Monoclinic Ni3Ag2In from first principles

This crystal was derived from Ag5In (R32; itself a constructed crystal) by replacing 60% of the Ag by Au in an ordered pattern, then replacing Au by Ni.

Method
We optimised the atoms and lattice with plane-wave PBEsol in VASP, keeping the symmetry. For comparison we relaxed it with r2SCAN (VASP) and optPBE-vdW (VASP).

Computing times, on virtual CPUs of a shared Intel Xeon server
Method | k-points | One run
PBEsol (VASP) | 8×8×8 | 3.5 min on 1 CPU
optPBE-vdW (VASP) | 8×8×8 | 2.8 min on 2 CPUs
r2SCAN (VASP) | 8×8×8 | 4.5 min on 8 CPUs
One run is the wall time to compute the 6-atom cell from scratch, at fixed geometry with those k-points, plus any analysis of its bands, orbitals and charges, which differs between methods.

The properties listed below are for a state with no moment on Ni. optPBE-vdW is a nonlocal van der Waals functional whose exchange was fitted to molecular dimers. The density of states is a broadened average over interpolated bands, and can be 20% or more from the value at the Fermi level itself.

Structure
The crystal is monoclinic (C2). Its primitive cell in POSCAR format:
Ni3Ag2In
1.0
2.2842 1.4079 4.4566
-2.2842 1.4079 4.4566
0 -2.7099 4.4243
Ni Ag In
3 2 1
Direct
0.1699 0.1878 0.1466
0.8122 0.8301 0.8534
0.3413 0.6587 0
0.0094 0.3066 0.6716
0.6934 0.9906 0.3284
0.4737 0.5263 0.5

Properties
Property | PBEsol | r2SCAN | optPBE-vdW
Formation energy (eV/atom) | 0.100 | 0.153 | 0.122
Volume per atom (Å³) | 13.94 | 14.26 | 14.93
Density of states at E_F (states/eV per atom) | 0.77 | 0.77 | 0.86

It has no band gap in PBEsol, and the states at the Fermi level are mainly Ni d. The machine-learned potential SevenNet-0 has no result, as it relaxes the crystal to another structure.

Stability
In PBEsol it is unstable against its elements.